Relaxed structures from a DFT study of these cases:
- a 2-atom Ta cluster on hydroxylated α-Al2O3(0001), with 15.3 bridging OH per nm²
- a single Ta adatom on hydroxylated α-Al2O3(0001), with 15.3 bridging OH per nm²
- a 3-atom Ta cluster on hydroxylated α-Al2O3(0001), with 15.3 bridging OH per nm²
- a 4-atom Ta cluster on hydroxylated α-Al2O3(0001), with 15.3 bridging OH per nm²
- a 5-atom Ta cluster on hydroxylated α-Al2O3(0001), with 15.3 bridging OH per nm²
- a 6-atom Ta cluster on hydroxylated α-Al2O3(0001), with 15.3 bridging OH per nm²

They can include metastable forms and reference structures, such as a clean host or a free molecule. Learned potentials proposed many of the starting structures, and made any amorphous part.

A slab (Al49H21O84Ta4), relaxed in r2SCAN+rVV10 with the first 35 atoms held:
158
Lattice="12.5758 0 0 -6.2879 10.891 0 0 0 26" pbc="T T F"
Al 0.001 0 2
Al 8.085 1.556 2
Al 3.594 3.112 2
Al -0.897 4.668 2
Al 7.187 6.224 2
Al 2.696 7.78 2
Al -1.796 9.336 2
O 11.002 0.59 2.137
O 1.299 1.069 2.137
O 3.871 1.453 2.137
O 6.511 2.146 2.137
O 9.383 2.625 2.137
O -0.621 3.009 2.137
O 2.019 3.702 2.137
O 4.892 4.181 2.137
O 7.464 4.565 2.137
O -2.472 5.258 2.137
O 0.401 5.737 2.137
O 2.972 6.121 2.137
O 5.612 6.814 2.137
O -4.091 7.293 2.137
O -1.519 7.677 2.137
O 1.121 8.369 2.137
O 3.994 8.848 2.137
O 6.565 9.233 2.137
O -3.37 9.925 2.137
O -0.498 10.404 2.137
O 2.074 10.788 2.137
Al 5.39 1.038 3.002
Al 0.899 2.594 3.002
Al 8.984 4.149 3.002
Al 4.492 5.705 3.002
Al 0.001 7.261 3.002
Al -4.49 8.817 3.002
Al 3.594 10.373 3.002
Al 2.695 0.516 3.282
Al 10.778 2.072 3.281
Al 6.291 3.63 3.281
Al 1.798 5.189 3.278
Al -2.696 6.744 3.28
Al 5.391 8.298 3.284
Al 0.899 9.855 3.283
O 4.274 0.066 4.28
O 6.788 0.559 4.278
O 9.6 0.93 4.282
O -0.218 1.619 4.278
O 2.292 2.12 4.282
O 5.106 2.492 4.276
O 7.87 3.174 4.279
O 10.384 3.668 4.275
O 0.612 4.044 4.275
O 3.38 4.733 4.277
O 5.891 5.225 4.281
O 8.699 5.597 4.277
O -1.115 6.292 4.271
O 1.401 6.782 4.279
O 4.21 7.156 4.279
O 6.972 7.841 4.282
O -3.092 8.338 4.278
O -0.286 8.713 4.279
O 2.481 9.401 4.28
O 4.992 9.896 4.285
O -4.777 10.266 4.279
Al 3.599 3.114 5.139
Al -0.902 4.673 5.128
Al 8.085 1.552 5.157
Al 7.193 6.217 5.159
Al 2.698 7.783 5.155
Al -1.8 9.336 5.159
Al -6.285 10.889 5.153
Al 5.386 1.036 5.617
Al 0.899 2.59 5.599
Al 8.976 4.144 5.613
Al 4.503 5.706 5.605
Al -0.006 7.277 5.607
Al -4.494 8.806 5.616
Al 3.59 10.369 5.621
O 3.852 1.683 6.445
O -2.283 5.148 6.449
O 0.202 5.627 6.444
O 8.363 0.118 6.47
O 11.184 0.474 6.498
O 1.085 0.955 6.46
O 6.693 2.031 6.469
O 9.198 2.511 6.458
O -0.611 3.208 6.471
O 2.2 3.639 6.46
O 4.7 4.081 6.482
O 7.463 4.78 6.469
O 2.986 6.341 6.46
O 5.803 6.689 6.47
O 8.305 7.177 6.469
O -1.519 7.897 6.471
O 1.31 8.26 6.46
O 3.811 8.736 6.472
O 6.556 9.438 6.468
O -3.194 9.809 6.467
O -0.688 10.297 6.466
Al 1.79 5.249 7.331
Al 2.675 0.51 7.392
Al 10.765 2.067 7.4
Al 6.298 3.617 7.416
Al -2.684 6.739 7.401
Al 5.39 8.263 7.407
Al 0.897 9.853 7.402
Al 8.07 1.567 7.733
Al 3.592 3.117 7.693
Al -0.935 4.662 7.676
Al 7.179 6.228 7.735
Al 2.676 7.811 7.739
Al -1.822 9.372 7.737
Al 6.25 10.838 7.725
O 2.32 2.07 8.458
H 1.07 3.367 8.486
O 1.53 6.661 8.54
O 4.038 0.012 8.604
O 6.937 0.444 8.604
O 9.62 1.113 8.594
H 0.523 1.849 8.629
O 5.099 2.635 8.559
O 7.668 3.089 8.624
O -2.036 3.541 8.557
O 0.652 4.248 8.585
O 6.038 5.102 8.611
O 8.729 5.757 8.564
O -1.272 6.165 8.641
H -0.532 6.8 8.628
O 4.209 7.288 8.565
O 6.767 7.745 8.629
O -2.931 8.212 8.603
O -0.282 8.885 8.57
O 2.266 9.319 8.633
O 5.124 9.737 8.62
O -4.776 10.448 8.582
H 4.77 0.647 8.669
O -0.373 1.475 8.738
H 8.42 3.704 8.656
O 3.216 4.627 8.731
H 3.959 5.267 8.657
H 7.51 8.37 8.679
H 3.012 9.939 8.69
H 7.274 0.194 9.466
H 9.751 1.439 9.493
H 2.38 2.024 9.466
H 5.168 2.801 9.505
H -1.759 3.364 9.492
H 6.355 4.827 9.476
H 8.896 5.945 9.488
H 1.711 6.39 9.47
H 4.348 7.493 9.491
H -2.61 7.979 9.476
H -0.094 9.094 9.485
H 5.482 9.483 9.475
H -4.653 10.773 9.486
Ta 0.442 4.355 10.756
Ta 2.85 4.549 11.009
Ta -0.256 2.029 11.109
Ta 2.007 2.406 11.757

A slab (Al49H21O84Ta4), relaxed in r2SCAN+rVV10 with the first 35 atoms held:
158
Lattice="12.5758 0 0 -6.2879 10.891 0 0 0 26" pbc="T T F"
Al 0.001 0 2
Al 8.085 1.556 2
Al 3.594 3.112 2
Al -0.897 4.668 2
Al 7.187 6.224 2
Al 2.696 7.78 2
Al -1.796 9.336 2
O 11.002 0.59 2.137
O 1.299 1.069 2.137
O 3.871 1.453 2.137
O 6.511 2.146 2.137
O 9.383 2.625 2.137
O -0.621 3.009 2.137
O 2.019 3.702 2.137
O 4.892 4.181 2.137
O 7.464 4.565 2.137
O -2.472 5.258 2.137
O 0.401 5.737 2.137
O 2.972 6.121 2.137
O 5.612 6.814 2.137
O -4.091 7.293 2.137
O -1.519 7.677 2.137
O 1.121 8.369 2.137
O 3.994 8.848 2.137
O 6.565 9.233 2.137
O -3.37 9.925 2.137
O -0.498 10.404 2.137
O 2.074 10.788 2.137
Al 5.39 1.038 3.002
Al 0.899 2.594 3.002
Al 8.984 4.149 3.002
Al 4.492 5.705 3.002
Al 0.001 7.261 3.002
Al -4.49 8.817 3.002
Al 3.594 10.373 3.002
Al 2.694 0.518 3.282
Al 10.783 2.076 3.28
Al 6.287 3.634 3.279
Al 1.796 5.187 3.281
Al -2.694 6.743 3.282
Al 5.392 8.298 3.282
Al 0.898 9.852 3.28
O 4.278 0.067 4.284
O 6.788 0.563 4.28
O 9.598 0.931 4.275
O -0.215 1.62 4.279
O 2.299 2.113 4.276
O 5.107 2.488 4.283
O 7.865 3.177 4.278
O 10.381 3.671 4.277
O 0.614 4.043 4.277
O 3.377 4.734 4.277
O 5.891 5.227 4.278
O 8.698 5.599 4.279
O -1.113 6.289 4.281
O 1.398 6.784 4.276
O 4.207 7.156 4.277
O 6.973 7.844 4.28
O -3.091 8.337 4.278
O -0.285 8.714 4.28
O 2.478 9.401 4.281
O 4.992 9.895 4.278
O -4.774 10.267 4.278
Al 8.089 1.558 5.123
Al 3.589 3.112 5.144
Al -0.895 4.665 5.157
Al 7.188 6.225 5.157
Al 2.696 7.775 5.151
Al -1.799 9.333 5.154
Al -6.283 10.888 5.156
Al 5.382 1.042 5.614
Al 0.893 2.591 5.613
Al 8.99 4.158 5.609
Al 4.488 5.713 5.61
Al -0.007 7.254 5.61
Al -4.493 8.814 5.618
Al 3.601 10.368 5.608
O 8.348 0.118 6.454
O 11.184 0.48 6.465
O 1.114 0.962 6.465
O 3.873 1.676 6.477
O 6.685 2.033 6.502
O 9.201 2.516 6.45
O -0.623 3.234 6.463
O 2.203 3.587 6.459
O 4.699 4.07 6.455
O 7.466 4.782 6.458
O -2.283 5.147 6.466
O 0.217 5.628 6.464
O 2.968 6.346 6.461
O 5.8 6.701 6.462
O 8.302 7.182 6.471
O -1.514 7.905 6.471
O 1.3 8.253 6.463
O 3.804 8.741 6.464
O 6.562 9.456 6.462
O -3.183 9.812 6.466
O -0.679 10.312 6.473
Al 2.687 0.511 7.402
Al 10.803 2.078 7.41
Al 6.275 3.664 7.354
Al 1.798 5.186 7.391
Al -2.689 6.736 7.407
Al 5.394 8.294 7.393
Al 0.892 9.832 7.352
Al 12.55 0.018 7.729
Al 8.123 1.559 7.656
Al 3.558 3.119 7.707
Al -0.915 4.687 7.733
Al 7.173 6.247 7.74
Al 2.674 7.8 7.727
Al -1.822 9.348 7.73
O 9.621 1.111 8.556
O -0.411 1.543 8.621
O 2.451 1.998 8.611
O 7.675 3.076 8.613
O 10.513 3.563 8.589
O 0.63 4.211 8.56
O 3.177 4.65 8.606
O 6.041 5.107 8.569
H 3.921 5.276 8.628
O 8.71 5.751 8.566
O -1.314 6.208 8.628
O 1.542 6.675 8.599
O 4.211 7.324 8.563
O 6.756 7.767 8.625
O -2.945 8.214 8.603
O -0.266 8.947 8.584
O 2.271 9.352 8.596
O 5.122 9.78 8.59
H 3.052 9.935 8.616
O -4.779 10.427 8.566
O -2.258 10.85 8.63
O 7.018 0.514 8.727
H 0.345 2.152 8.657
O 5.104 2.717 8.664
H 8.406 3.717 8.72
H -0.556 6.814 8.669
H 7.501 8.39 8.664
H 4.753 0.58 8.781
H 7.545 0.006 9.37
H 9.659 1.346 9.493
H 2.81 1.764 9.473
H -1.805 3.313 9.479
H 5.001 3.286 9.484
H 0.806 4.401 9.48
H 6.235 4.84 9.491
H 8.854 5.918 9.498
H 1.879 6.414 9.459
H 4.403 7.513 9.481
H -2.612 7.958 9.466
H -0.152 9.243 9.49
H 5.447 9.532 9.458
H -4.594 10.658 9.477
Ta 6.664 2.128 10.397
Ta 5.933 3.784 12.254
Ta 8.04 2.442 12.546
Ta 5.78 1.293 12.686

A slab (Al49H21O84Ta4), relaxed in r2SCAN+rVV10 with the first 35 atoms held:
158
Lattice="12.5758 0 0 -6.2879 10.891 0 0 0 26" pbc="T T F"
Al 0.001 0 2
Al 8.085 1.556 2
Al 3.594 3.112 2
Al -0.897 4.668 2
Al 7.187 6.224 2
Al 2.696 7.78 2
Al -1.796 9.336 2
O 11.002 0.59 2.137
O 1.299 1.069 2.137
O 3.871 1.453 2.137
O 6.511 2.146 2.137
O 9.383 2.625 2.137
O -0.621 3.009 2.137
O 2.019 3.702 2.137
O 4.892 4.181 2.137
O 7.464 4.565 2.137
O -2.472 5.258 2.137
O 0.401 5.737 2.137
O 2.972 6.121 2.137
O 5.612 6.814 2.137
O -4.091 7.293 2.137
O -1.519 7.677 2.137
O 1.121 8.369 2.137
O 3.994 8.848 2.137
O 6.565 9.233 2.137
O -3.37 9.925 2.137
O -0.498 10.404 2.137
O 2.074 10.788 2.137
Al 5.39 1.038 3.002
Al 0.899 2.594 3.002
Al 8.984 4.149 3.002
Al 4.492 5.705 3.002
Al 0.001 7.261 3.002
Al -4.49 8.817 3.002
Al 3.594 10.373 3.002
Al 2.695 0.517 3.281
Al 10.779 2.074 3.283
Al 6.292 3.632 3.28
Al 1.796 5.19 3.28
Al -2.695 6.743 3.281
Al 5.39 8.299 3.283
Al 0.9 9.854 3.282
O 4.274 0.066 4.282
O 6.788 0.56 4.278
O 9.598 0.932 4.278
O -0.214 1.623 4.284
O 2.296 2.12 4.28
O 5.106 2.487 4.275
O 7.87 3.175 4.279
O 10.384 3.669 4.276
O 0.615 4.044 4.283
O 3.373 4.731 4.278
O 5.89 5.227 4.277
O 8.698 5.599 4.276
O -1.114 6.29 4.276
O 1.4 6.783 4.277
O 4.207 7.155 4.278
O 6.971 7.845 4.281
O -3.093 8.34 4.275
O -0.284 8.712 4.277
O 2.481 9.399 4.279
O 4.994 9.893 4.278
O -4.777 10.271 4.28
Al 3.597 3.114 5.124
Al -0.902 4.669 5.143
Al 8.089 1.553 5.156
Al 7.19 6.221 5.157
Al 2.697 7.781 5.157
Al -1.796 9.332 5.151
Al 6.286 10.889 5.155
Al 5.397 1.034 5.609
Al 0.89 2.597 5.616
Al 8.977 4.146 5.613
Al 4.499 5.713 5.609
Al -0.003 7.269 5.61
Al -4.499 8.81 5.61
Al 3.592 10.37 5.618
O 8.358 0.12 6.462
O 11.189 0.476 6.467
O 1.117 0.976 6.474
O 3.856 1.674 6.454
O 6.693 2.036 6.465
O 9.199 2.518 6.466
O -0.618 3.232 6.479
O 2.191 3.591 6.504
O 4.71 4.072 6.45
O 7.462 4.789 6.463
O -2.29 5.143 6.457
O 0.208 5.627 6.455
O 2.977 6.338 6.457
O 5.801 6.701 6.467
O 8.301 7.184 6.464
O -1.523 7.902 6.46
O 1.309 8.258 6.462
O 3.811 8.738 6.471
O 6.57 9.46 6.471
O -3.191 9.809 6.463
O -0.688 10.297 6.464
Al 2.688 0.498 7.355
Al 10.772 2.066 7.405
Al 6.311 3.633 7.41
Al 1.785 5.225 7.351
Al -2.694 6.742 7.39
Al 5.396 8.291 7.406
Al 0.901 9.85 7.393
Al 12.551 0.011 7.73
Al 8.058 1.573 7.729
Al 3.631 3.115 7.657
Al -0.937 4.675 7.702
Al 7.17 6.241 7.733
Al 2.682 7.805 7.741
Al -1.818 9.356 7.727
O 4.067 0.016 8.597
O 6.917 0.445 8.59
H 4.846 0.6 8.618
O 9.591 1.092 8.567
O -0.469 1.506 8.633
O 5.129 2.665 8.554
O 7.672 3.098 8.621
O -2.038 3.555 8.613
O 3.185 4.631 8.611
O 6.022 5.118 8.59
O 8.716 5.766 8.558
O -1.314 6.206 8.604
O 1.553 6.664 8.569
H -0.574 6.836 8.625
O 4.219 7.304 8.564
O 6.771 7.762 8.627
O -2.95 8.23 8.598
O -0.281 8.879 8.562
O 2.265 9.325 8.625
O 5.138 9.767 8.6
O -4.759 10.498 8.583
O 2.52 2.069 8.723
H 8.428 3.707 8.658
O 0.609 4.289 8.673
H 3.914 5.276 8.721
H 7.529 8.368 8.668
H 3.009 9.95 8.664
H 0.248 2.119 8.833
H 3.049 1.582 9.381
H 7.24 0.198 9.459
H 9.779 1.323 9.477
H 5.171 2.883 9.494
H -1.679 3.327 9.477
H 0.477 4.883 9.466
H 6.289 4.864 9.477
H 8.895 5.952 9.479
H 1.756 6.386 9.489
H 4.366 7.473 9.496
H -2.616 7.97 9.46
H -0.087 9.061 9.481
H 5.468 9.513 9.465
H -4.638 10.788 9.491
Ta 2.128 3.694 10.384
Ta 1.585 5.389 12.267
Ta 0.943 2.97 12.566
Ta 3.388 3.67 12.627

A slab (Al49H21O84Ta4), relaxed in r2SCAN+rVV10 with the first 35 atoms held:
158
Lattice="12.5758 0 0 -6.2879 10.891 0 0 0 26" pbc="T T F"
Al 0.001 0 2
Al 8.085 1.556 2
Al 3.594 3.112 2
Al -0.897 4.668 2
Al 7.187 6.224 2
Al 2.696 7.78 2
Al -1.796 9.336 2
O 11.002 0.59 2.137
O 1.299 1.069 2.137
O 3.871 1.453 2.137
O 6.511 2.146 2.137
O 9.383 2.625 2.137
O -0.621 3.009 2.137
O 2.019 3.702 2.137
O 4.892 4.181 2.137
O 7.464 4.565 2.137
O -2.472 5.258 2.137
O 0.401 5.737 2.137
O 2.972 6.121 2.137
O 5.612 6.814 2.137
O -4.091 7.293 2.137
O -1.519 7.677 2.137
O 1.121 8.369 2.137
O 3.994 8.848 2.137
O 6.565 9.233 2.137
O -3.37 9.925 2.137
O -0.498 10.404 2.137
O 2.074 10.788 2.137
Al 5.39 1.038 3.002
Al 0.899 2.594 3.002
Al 8.984 4.149 3.002
Al 4.492 5.705 3.002
Al 0.001 7.261 3.002
Al -4.49 8.817 3.002
Al 3.594 10.373 3.002
Al 2.696 0.516 3.279
Al 10.778 2.074 3.28
Al 6.292 3.632 3.28
Al 1.798 5.19 3.279
Al -2.695 6.744 3.28
Al 5.39 8.298 3.284
Al 0.899 9.853 3.283
O 4.277 0.065 4.282
O 6.789 0.557 4.28
O 9.6 0.931 4.284
O -0.217 1.618 4.277
O 2.295 2.114 4.276
O 5.108 2.49 4.275
O 7.868 3.178 4.279
O 10.38 3.668 4.274
O 0.614 4.04 4.281
O 3.38 4.735 4.276
O 5.892 5.229 4.279
O 8.7 5.601 4.277
O -1.116 6.291 4.275
O 1.402 6.78 4.281
O 4.207 7.156 4.285
O 6.971 7.847 4.281
O -3.093 8.34 4.278
O -0.282 8.712 4.282
O 2.479 9.4 4.285
O 4.988 9.895 4.284
O -4.773 10.272 4.282
Al 3.597 3.112 5.127
Al -0.908 4.668 5.144
Al 6.286 10.888 5.148
Al 8.086 1.555 5.154
Al 7.193 6.225 5.159
Al 2.695 7.78 5.164
Al -1.794 9.331 5.159
Al 5.396 1.032 5.611
Al 0.891 2.601 5.597
Al 8.978 4.153 5.611
Al 4.503 5.715 5.61
Al -0.006 7.264 5.613
Al -4.494 8.813 5.616
Al 3.588 10.367 5.624
O 0.207 5.617 6.438
O 8.358 0.115 6.471
O 11.185 0.487 6.49
O 1.101 0.986 6.473
O 3.868 1.673 6.452
O 6.697 2.036 6.461
O 9.186 2.518 6.459
O -0.64 3.198 6.457
O 2.236 3.603 6.451
O 4.726 4.083 6.463
O 7.467 4.793 6.462
O -2.284 5.14 6.459
O 2.979 6.325 6.479
O 5.802 6.707 6.47
O 8.307 7.187 6.467
O -1.521 7.902 6.465
O 1.308 8.246 6.473
O 3.805 8.735 6.478
O 6.556 9.461 6.453
O -3.183 9.817 6.464
O -0.687 10.299 6.478
Al 2.687 0.505 7.369
Al 10.726 2.067 7.391
Al 6.327 3.636 7.409
Al 1.78 5.188 7.351
Al -2.68 6.739 7.402
Al 5.391 8.295 7.409
Al 0.901 9.842 7.407
Al 12.561 0.007 7.717
Al 8.045 1.565 7.73
Al 3.667 3.131 7.669
Al -0.914 4.667 7.711
Al 7.178 6.25 7.736
Al -1.822 9.37 7.743
Al 2.668 7.778 7.753
H 1.665 2.646 8.454
O 5.15 2.639 8.544
O 0.672 4.115 8.457
O -4.756 10.448 8.532
O 4.049 0.039 8.633
O 6.923 0.437 8.606
H 4.818 0.638 8.637
O 9.584 1.105 8.586
O 2.45 2.067 8.572
O 7.682 3.098 8.619
O -2.017 3.537 8.606
O 6.036 5.118 8.593
O 8.72 5.768 8.565
O -1.3 6.185 8.613
O 1.529 6.615 8.572
O 4.216 7.314 8.583
O 6.766 7.77 8.624
O -2.94 8.228 8.606
O -0.286 8.884 8.578
O 2.26 9.3 8.641
O 5.146 9.788 8.615
O -0.423 1.511 8.747
H 0.083 2.339 8.665
H 8.438 3.706 8.655
O 3.23 4.622 8.715
H 3.967 5.269 8.658
H -0.548 6.799 8.651
H 7.509 8.394 8.674
H 3.012 9.913 8.692
H 7.26 0.196 9.472
H 9.717 1.417 9.485
H 5.172 2.85 9.492
H -1.695 3.36 9.507
H 0.85 4.218 9.458
H 6.3 4.852 9.478
H 8.895 5.956 9.487
H 1.672 6.335 9.49
H 4.371 7.541 9.501
H -2.618 7.978 9.475
H -0.095 9.084 9.495
H 5.51 9.551 9.475
H -4.706 10.711 9.481
Ta 2.572 1.833 10.723
Ta 3.083 4.206 11.012
Ta 0.174 1.458 11.085
Ta 0.865 3.65 11.752

A slab (Al49H21O84Ta4), relaxed in r2SCAN+rVV10 with the first 35 atoms held:
158
Lattice="12.5758 0 0 -6.2879 10.891 0 0 0 26" pbc="T T F"
Al 0.001 0 2
Al 8.085 1.556 2
Al 3.594 3.112 2
Al -0.897 4.668 2
Al 7.187 6.224 2
Al 2.696 7.78 2
Al -1.796 9.336 2
O 11.002 0.59 2.137
O 1.299 1.069 2.137
O 3.871 1.453 2.137
O 6.511 2.146 2.137
O 9.383 2.625 2.137
O -0.621 3.009 2.137
O 2.019 3.702 2.137
O 4.892 4.181 2.137
O 7.464 4.565 2.137
O -2.472 5.258 2.137
O 0.401 5.737 2.137
O 2.972 6.121 2.137
O 5.612 6.814 2.137
O -4.091 7.293 2.137
O -1.519 7.677 2.137
O 1.121 8.369 2.137
O 3.994 8.848 2.137
O 6.565 9.233 2.137
O -3.37 9.925 2.137
O -0.498 10.404 2.137
O 2.074 10.788 2.137
Al 5.39 1.038 3.002
Al 0.899 2.594 3.002
Al 8.984 4.149 3.002
Al 4.492 5.705 3.002
Al 0.001 7.261 3.002
Al -4.49 8.817 3.002
Al 3.594 10.373 3.002
Al 2.697 0.519 3.276
Al 10.777 2.075 3.279
Al 6.291 3.632 3.283
Al 1.798 5.189 3.283
Al -2.695 6.742 3.282
Al 5.389 8.297 3.281
Al 0.9 9.853 3.282
O 4.28 0.066 4.277
O 6.79 0.559 4.278
O 9.596 0.932 4.278
O -0.217 1.624 4.274
O 2.299 2.117 4.279
O 5.108 2.49 4.275
O 7.869 3.179 4.279
O 10.384 3.67 4.28
O 0.612 4.043 4.287
O 3.377 4.734 4.282
O 5.892 5.23 4.283
O 8.7 5.599 4.278
O -1.112 6.288 4.286
O 1.399 6.779 4.284
O 4.209 7.156 4.282
O 6.971 7.844 4.28
O -3.092 8.336 4.273
O -0.283 8.71 4.28
O 2.477 9.398 4.282
O 4.987 9.893 4.273
O -4.777 10.272 4.274
Al 3.6 3.118 5.147
Al -1.794 9.329 5.145
Al 6.28 10.888 5.13
Al 8.088 1.558 5.154
Al -0.906 4.668 5.158
Al 7.192 6.224 5.161
Al 2.697 7.777 5.16
Al 5.406 1.036 5.604
Al 0.89 2.608 5.599
Al 8.979 4.157 5.615
Al 4.501 5.713 5.622
Al -0.003 7.254 5.624
Al -4.498 8.805 5.606
Al 3.582 10.368 5.617
O 6.553 9.459 6.444
O -3.176 9.823 6.429
O 8.353 0.119 6.464
O 11.185 0.489 6.455
O 1.101 0.983 6.456
O 3.881 1.678 6.45
O 6.696 2.038 6.463
O 9.187 2.518 6.458
O -0.627 3.214 6.484
O 2.208 3.578 6.477
O 4.718 4.072 6.465
O 7.466 4.794 6.47
O -2.285 5.146 6.47
O 0.223 5.612 6.481
O 2.978 6.341 6.472
O 5.799 6.713 6.486
O 8.299 7.183 6.463
O -1.524 7.899 6.471
O 1.302 8.249 6.474
O 3.803 8.742 6.471
O -0.683 10.3 6.473
Al 2.703 0.53 7.28
Al 10.732 2.06 7.381
Al 6.309 3.638 7.406
Al 1.82 5.176 7.391
Al -2.695 6.747 7.426
Al 5.373 8.305 7.425
Al 0.906 9.85 7.41
Al 12.559 0.004 7.682
Al 8.042 1.569 7.731
Al 3.629 3.122 7.724
Al -0.918 4.681 7.728
Al 7.175 6.249 7.738
Al 2.663 7.789 7.737
Al -1.793 9.353 7.717
H -4.57 9.484 8.517
O -4.707 10.455 8.498
O 4.044 0.005 8.618
O 6.916 0.444 8.606
O 9.586 1.094 8.56
O 2.522 1.957 8.641
H 0.117 2.317 8.61
O 5.146 2.643 8.558
O 7.673 3.1 8.621
O 10.523 3.544 8.587
O 0.631 4.119 8.599
O 3.17 4.625 8.618
O 6.041 5.115 8.611
O 8.71 5.787 8.591
O -1.319 6.191 8.63
O 1.538 6.631 8.607
O 4.192 7.351 8.616
O 6.799 7.805 8.568
O -2.965 8.274 8.555
O -0.274 8.883 8.573
O 2.264 9.313 8.628
O 5.16 9.806 8.592
H 4.798 0.623 8.679
O -0.431 1.515 8.659
H 8.431 3.707 8.651
H 3.914 5.245 8.705
H -0.589 6.828 8.694
H 3.02 9.922 8.672
H 1.755 2.514 8.831
H 7.239 0.196 9.476
H 9.738 1.264 9.494
H 5.251 2.8 9.498
H -1.841 3.356 9.506
H 0.749 4.399 9.513
H 6.369 4.835 9.469
H 8.899 6.02 9.502
H 1.89 6.387 9.467
H 4.292 7.685 9.512
H 6.742 7.956 9.525
H -2.978 8.233 9.52
H -0.132 9.072 9.501
H 5.407 9.727 9.544
Ta 2.393 0.355 10.439
Ta -0.022 0.98 11.039
Ta -5.297 9.825 12.079
Ta 1.765 1.264 12.811

A slab (Al49H21O84Ta4), relaxed in r2SCAN+rVV10 with the first 35 atoms held:
158
Lattice="12.5758 0 0 -6.2879 10.891 0 0 0 26" pbc="T T F"
Al 0.001 0 2
Al 8.085 1.556 2
Al 3.594 3.112 2
Al -0.897 4.668 2
Al 7.187 6.224 2
Al 2.696 7.78 2
Al -1.796 9.336 2
O 11.002 0.59 2.137
O 1.299 1.069 2.137
O 3.871 1.453 2.137
O 6.511 2.146 2.137
O 9.383 2.625 2.137
O -0.621 3.009 2.137
O 2.019 3.702 2.137
O 4.892 4.181 2.137
O 7.464 4.565 2.137
O -2.472 5.258 2.137
O 0.401 5.737 2.137
O 2.972 6.121 2.137
O 5.612 6.814 2.137
O -4.091 7.293 2.137
O -1.519 7.677 2.137
O 1.121 8.369 2.137
O 3.994 8.848 2.137
O 6.565 9.233 2.137
O -3.37 9.925 2.137
O -0.498 10.404 2.137
O 2.074 10.788 2.137
Al 5.39 1.038 3.002
Al 0.899 2.594 3.002
Al 8.984 4.149 3.002
Al 4.492 5.705 3.002
Al 0.001 7.261 3.002
Al -4.49 8.817 3.002
Al 3.594 10.373 3.002
Al 2.696 0.519 3.282
Al 10.779 2.076 3.281
Al 6.289 3.631 3.28
Al 1.798 5.186 3.28
Al -2.695 6.743 3.282
Al 5.392 8.298 3.282
Al 0.897 9.855 3.281
O 4.276 0.064 4.278
O 6.792 0.556 4.277
O 9.597 0.93 4.285
O -0.221 1.623 4.284
O 2.296 2.115 4.276
O 5.106 2.487 4.275
O 7.869 3.179 4.275
O 10.383 3.673 4.277
O 0.615 4.045 4.278
O 3.381 4.73 4.279
O 5.894 5.227 4.278
O 8.7 5.6 4.279
O -1.113 6.292 4.28
O 1.4 6.783 4.276
O 4.21 7.158 4.278
O 6.968 7.848 4.285
O -3.094 8.339 4.276
O -0.28 8.712 4.279
O 2.481 9.399 4.283
O 4.99 9.894 4.284
O -4.78 10.267 4.281
Al 8.084 1.561 5.148
Al -0.897 4.673 5.148
Al 2.695 7.775 5.135
Al 0 0.001 5.154
Al 3.596 3.107 5.153
Al 7.192 6.223 5.162
Al -1.798 9.332 5.151
Al 5.385 1.035 5.609
Al 0.899 2.598 5.609
Al 8.982 4.154 5.61
Al 4.502 5.693 5.607
Al -0.001 7.268 5.617
Al -4.497 8.819 5.618
Al 3.59 10.367 5.617
O 2.977 6.331 6.449
O 8.362 0.095 6.481
O 11.178 0.473 6.483
O 1.11 0.966 6.46
O 3.868 1.676 6.459
O 6.696 2.026 6.452
O 9.192 2.517 6.457
O -0.624 3.248 6.459
O 2.206 3.587 6.465
O 4.713 4.068 6.466
O 7.466 4.777 6.467
O -2.288 5.153 6.472
O 0.226 5.635 6.461
O 5.802 6.688 6.467
O 8.293 7.187 6.463
O -1.523 7.908 6.456
O 1.314 8.258 6.479
O 3.816 8.742 6.481
O 6.552 9.465 6.483
O -3.192 9.822 6.46
O -0.687 10.297 6.465
Al 2.697 0.522 7.394
Al 10.784 2.099 7.354
Al 6.301 3.62 7.392
Al 1.803 5.168 7.392
Al -2.695 6.768 7.402
Al 5.408 8.275 7.376
Al 0.874 9.862 7.409
Al -0.016 0.048 7.728
Al 8.025 1.509 7.716
Al 3.586 3.126 7.726
Al -0.906 4.716 7.717
Al 7.189 6.224 7.747
Al 2.714 7.74 7.678
Al -1.827 9.359 7.723
H 4.821 0.62 8.625
O 9.634 1.163 8.564
O -0.432 1.586 8.588
O 2.448 2.007 8.601
H 0.322 2.197 8.646
O 5.128 2.646 8.565
O 7.663 3.044 8.62
H 8.489 3.541 8.62
O 10.487 3.615 8.614
O 0.617 4.212 8.568
O 3.182 4.646 8.62
O 6.064 5.094 8.612
O 8.728 5.898 8.63
O -1.309 6.228 8.608
O 1.581 6.655 8.615
O 4.246 7.324 8.562
O 6.773 7.783 8.6
O -2.974 8.259 8.572
H 7.564 8.351 8.624
O -0.293 8.86 8.58
O 2.312 9.236 8.644
O -4.775 10.46 8.575
O -2.213 10.886 8.618
O 6.984 0.4 8.667
H 3.937 5.257 8.656
H -0.576 6.862 8.669
O 5.172 9.81 8.737
H 9.144 5.109 8.981
H 1.972 6.361 9.443
H -2.765 7.923 9.446
H 1.81 8.924 9.428
H 5.746 9.402 9.404
H 9.638 1.632 9.452
H 2.796 1.745 9.457
H 5.299 2.857 9.485
H -1.734 3.303 9.457
H 0.774 4.454 9.481
H 6.401 4.855 9.48
H 4.364 7.559 9.489
H -0.258 9.148 9.506
H -4.608 10.689 9.489
Ta 3.432 10.473 10.216
Ta 7.26 0.196 10.663
H 0.643 9.767 11.994
Ta 9.07 1.298 12.078
Ta 2.471 9.738 12.49
